Relaxed structures from a DFT study of interstitial F next to interstitial H in GaN (P63mc)

They can include metastable forms, forms that only their symmetry keeps from distorting, and reference structures, such as a clean host or a free molecule. Many lattices were held, and may come from another functional. Learned potentials proposed many of the starting structures, and made any amorphous part.

A supercell with the defect (1 F, 36 Ga, 1 H and 36 N atoms), relaxed in r2SCAN:
74
Lattice="-7.9599 2.7574 5.1846 7.9599 -2.7574 5.1846 4.7759 8.2721 5.1846" pbc="T T T"
N -0.03 1.853 1.923
Ga 1.526 0.858 2.447
Ga -1.578 0.902 2.604
N 1.511 0.813 4.36
N 3.239 3.798 4.36
N 4.735 0.941 4.539
N -0.003 3.685 4.527
N 6.332 -1.832 4.567
N -1.582 0.913 4.556
Ga 3.068 1.903 4.577
N -3.134 3.646 4.684
Ga 4.75 -0.903 5.206
Ga -3.169 1.795 5.226
Ga 0.036 1.837 5.199
Ga 6.341 1.848 5.192
Ga -1.548 4.607 5.215
Ga 1.619 4.567 5.197
Ga 4.784 4.608 5.152
Ga 3.174 7.352 5.184
F 1.886 2.587 5.972
H 3.459 1.679 6.576
N 6.382 1.824 7.144
N 4.759 4.567 7.114
N 7.952 4.591 7.141
N 6.359 7.29 7.088
N 0 7.378 7.136
N 3.194 7.353 7.133
N 4.795 -0.925 7.159
N -3.204 1.813 7.166
N -0.06 1.807 7.188
N -4.781 4.6 7.167
N -1.571 4.612 7.157
N 1.598 4.663 7.185
N 3.325 1.756 7.572
Ga -4.751 6.525 7.63
Ga -3.149 3.658 7.728
Ga -1.621 0.896 7.809
Ga 1.561 0.921 7.831
Ga 7.985 0.921 7.774
Ga 0.016 3.675 7.777
Ga 3.175 3.703 7.831
Ga 6.364 3.664 7.767
Ga 9.544 3.676 7.786
Ga -1.574 6.45 7.783
Ga 4.765 6.411 7.758
Ga 7.943 6.42 7.79
Ga 1.589 6.475 7.791
Ga 0 9.212 7.771
Ga 4.934 0.832 7.953
N -0.027 3.687 9.727
N 6.375 3.672 9.716
N 9.55 3.672 9.735
N -1.582 6.441 9.734
N 4.768 6.424 9.707
N 7.957 6.427 9.739
N 1.59 6.458 9.737
N -3.186 9.207 9.708
N 0.008 9.195 9.72
N 1.575 0.921 9.782
N 3.178 3.688 9.781
Ga 1.563 4.617 10.347
Ga 4.799 4.602 10.342
Ga 6.359 7.341 10.34
Ga -1.592 10.09 10.343
Ga 3.194 1.831 10.373
Ga -0.036 1.851 10.356
Ga 7.966 4.589 10.37
Ga 0.002 7.361 10.376
Ga 3.19 7.351 10.372
N 1.574 4.619 12.282
N 4.833 4.63 12.272
N 3.176 7.342 12.324
N 6.374 7.388 12.302
Ga 4.784 6.452 12.944

A supercell with the defect (1 F, 36 Ga, 1 H and 36 N atoms), relaxed in HSE06:
74
Lattice="-7.9599 2.7574 5.1846 7.9599 -2.7574 5.1846 4.7759 8.2721 5.1846" pbc="T T T"
N -0.03 1.852 1.923
Ga 1.523 0.857 2.447
Ga -1.58 0.902 2.603
N 1.513 0.815 4.358
N 3.239 3.797 4.357
N 4.733 0.942 4.538
N -0.001 3.685 4.528
N 6.333 -1.832 4.566
N -1.582 0.913 4.556
Ga 3.069 1.904 4.563
N -3.134 3.646 4.683
Ga 4.783 4.607 5.149
Ga 4.75 -0.903 5.204
Ga -3.169 1.795 5.224
Ga 0.037 1.836 5.197
Ga 6.34 1.848 5.192
Ga -1.548 4.606 5.213
Ga 1.62 4.566 5.195
Ga 3.175 7.353 5.183
F 1.899 2.581 5.97
H 3.439 1.69 6.589
N 6.38 1.823 7.146
N 4.758 4.567 7.116
N 7.952 4.591 7.141
N 6.359 7.291 7.089
N 0.001 7.376 7.136
N 3.193 7.353 7.134
N 4.793 -0.923 7.159
N -3.202 1.813 7.165
N -0.056 1.807 7.188
N -4.781 4.599 7.17
N -1.57 4.61 7.157
N 1.6 4.659 7.186
N 3.319 1.759 7.583
Ga -4.752 6.528 7.629
Ga -3.147 3.657 7.725
Ga -1.618 0.897 7.806
Ga 1.561 0.918 7.839
Ga 7.984 0.921 7.773
Ga 0.016 3.675 7.777
Ga 3.176 3.705 7.837
Ga 6.364 3.664 7.767
Ga 9.544 3.677 7.785
Ga -1.575 6.448 7.781
Ga 4.765 6.411 7.757
Ga 7.944 6.42 7.788
Ga 1.59 6.472 7.789
Ga 0.001 9.21 7.77
Ga 4.927 0.835 7.952
N -0.027 3.687 9.728
N 6.375 3.671 9.717
N 9.55 3.673 9.735
N -1.583 6.44 9.734
N 4.769 6.424 9.708
N 7.957 6.428 9.739
N 1.59 6.457 9.736
N -3.185 9.207 9.708
N 0.008 9.195 9.721
N 1.574 0.92 9.788
N 3.179 3.69 9.787
Ga 1.563 4.618 10.348
Ga 4.8 4.604 10.343
Ga 6.36 7.343 10.337
Ga -1.592 10.088 10.345
Ga 3.194 1.831 10.373
Ga -0.036 1.851 10.357
Ga 7.966 4.589 10.369
Ga 0.002 7.36 10.374
Ga 3.19 7.35 10.37
N 1.573 4.62 12.283
N 4.832 4.63 12.273
N 3.177 7.342 12.324
N 6.374 7.388 12.303
Ga 4.784 6.452 12.943

A supercell with the defect (1 F, 36 Ga, 1 H and 36 N atoms), relaxed in PBEsol:
74
Lattice="-7.9599 2.7574 5.1846 7.9599 -2.7574 5.1846 4.7759 8.2721 5.1846" pbc="T T T"
N -0.03 1.853 1.923
Ga 1.524 0.858 2.447
Ga -1.579 0.901 2.603
N 1.509 0.816 4.36
N 3.237 3.799 4.359
N 4.737 0.94 4.539
N -0.003 3.686 4.528
N 6.333 -1.832 4.567
N -1.585 0.912 4.554
Ga 3.069 1.903 4.568
N -3.134 3.646 4.686
Ga 4.749 -0.903 5.206
Ga -3.171 1.794 5.226
Ga 0.031 1.836 5.197
Ga 6.341 1.847 5.193
Ga -1.549 4.607 5.215
Ga 1.618 4.57 5.196
Ga 4.783 4.607 5.153
Ga 3.174 7.352 5.184
F 1.89 2.584 5.982
H 3.453 1.683 6.565
N 6.383 1.823 7.144
N 4.76 4.568 7.115
N 7.952 4.592 7.141
N 6.36 7.29 7.088
N 0 7.377 7.136
N 3.194 7.352 7.133
N 4.794 -0.926 7.159
N -3.203 1.812 7.166
N -0.059 1.806 7.187
N -4.781 4.599 7.167
N -1.57 4.612 7.157
N 1.599 4.662 7.184
N 3.326 1.756 7.576
Ga -4.751 6.527 7.63
Ga -3.147 3.658 7.726
Ga -1.62 0.897 7.809
Ga 1.563 0.921 7.833
Ga 7.986 0.921 7.775
Ga 0.017 3.675 7.776
Ga 3.177 3.702 7.832
Ga 6.365 3.664 7.768
Ga 9.544 3.677 7.786
Ga -1.574 6.449 7.784
Ga 4.766 6.412 7.759
Ga 7.943 6.42 7.791
Ga 1.59 6.474 7.791
Ga 0 9.211 7.771
Ga 4.934 0.832 7.954
N -0.027 3.687 9.726
N 6.375 3.672 9.716
N 9.549 3.675 9.734
N -1.583 6.44 9.734
N 4.768 6.425 9.707
N 7.956 6.428 9.74
N 1.59 6.458 9.736
N -3.187 9.207 9.708
N 0.007 9.195 9.72
N 1.575 0.921 9.784
N 3.178 3.689 9.783
Ga 1.563 4.617 10.347
Ga 4.799 4.603 10.342
Ga 6.359 7.343 10.34
Ga -1.593 10.089 10.343
Ga 3.194 1.83 10.372
Ga -0.036 1.851 10.356
Ga 7.965 4.59 10.37
Ga 0.001 7.361 10.376
Ga 3.189 7.35 10.372
N 1.573 4.62 12.283
N 4.834 4.63 12.272
N 3.176 7.342 12.324
N 6.373 7.387 12.302
Ga 4.784 6.452 12.944

A supercell with the defect (1 F, 36 Ga, 1 H and 36 N atoms), relaxed in RPBE:
74
Lattice="-7.9599 2.7574 5.1846 7.9599 -2.7574 5.1846 4.7759 8.2721 5.1846" pbc="T T T"
N -0.031 1.854 1.921
Ga 1.523 0.857 2.443
Ga -1.577 0.899 2.602
N 1.505 0.816 4.36
N 3.236 3.803 4.359
N 4.737 0.94 4.543
N -0.003 3.686 4.528
N 6.33 -1.832 4.569
N -1.587 0.911 4.554
Ga 3.071 1.902 4.566
N -3.133 3.645 4.694
Ga 4.748 -0.902 5.209
Ga -3.173 1.791 5.229
Ga 0.024 1.835 5.197
Ga 6.341 1.847 5.193
Ga -1.547 4.609 5.217
Ga 1.616 4.577 5.196
Ga 4.783 4.608 5.153
Ga 3.174 7.352 5.184
F 1.89 2.585 5.997
H 3.478 1.668 6.567
N 6.387 1.822 7.143
N 4.759 4.565 7.113
N 7.951 4.592 7.142
N 6.358 7.288 7.086
N -0.001 7.38 7.136
N 3.195 7.351 7.132
N 4.796 -0.928 7.159
N -3.207 1.81 7.169
N -0.067 1.805 7.189
N -4.781 4.6 7.171
N -1.57 4.614 7.16
N 1.598 4.67 7.186
N 3.341 1.747 7.569
Ga -4.75 6.528 7.626
Ga -3.145 3.656 7.728
Ga -1.625 0.893 7.812
Ga 1.565 0.925 7.827
Ga 7.99 0.921 7.774
Ga 0.018 3.675 7.774
Ga 3.175 3.698 7.826
Ga 6.364 3.662 7.766
Ga 9.542 3.677 7.785
Ga 4.765 6.409 7.758
Ga 7.94 6.42 7.793
Ga -1.574 6.45 7.785
Ga 1.588 6.48 7.793
Ga -0.001 9.214 7.77
Ga 4.947 0.825 7.961
N -0.028 3.688 9.725
N 6.375 3.671 9.715
N 9.547 3.677 9.733
N -1.583 6.44 9.735
N 4.767 6.424 9.706
N 7.955 6.43 9.741
N 1.589 6.46 9.738
N -3.188 9.208 9.707
N 0.006 9.196 9.719
N 1.575 0.923 9.781
N 3.177 3.687 9.78
Ga 1.561 4.617 10.342
Ga 4.798 4.602 10.339
Ga 6.357 7.344 10.341
Ga -1.594 10.091 10.34
Ga 3.194 1.83 10.373
Ga -0.037 1.852 10.352
Ga 7.963 4.591 10.371
Ga 3.189 7.349 10.373
Ga 0 7.362 10.377
N 1.574 4.621 12.279
N 4.837 4.631 12.27
N 3.175 7.341 12.324
N 6.373 7.39 12.301
Ga 4.785 6.454 12.943
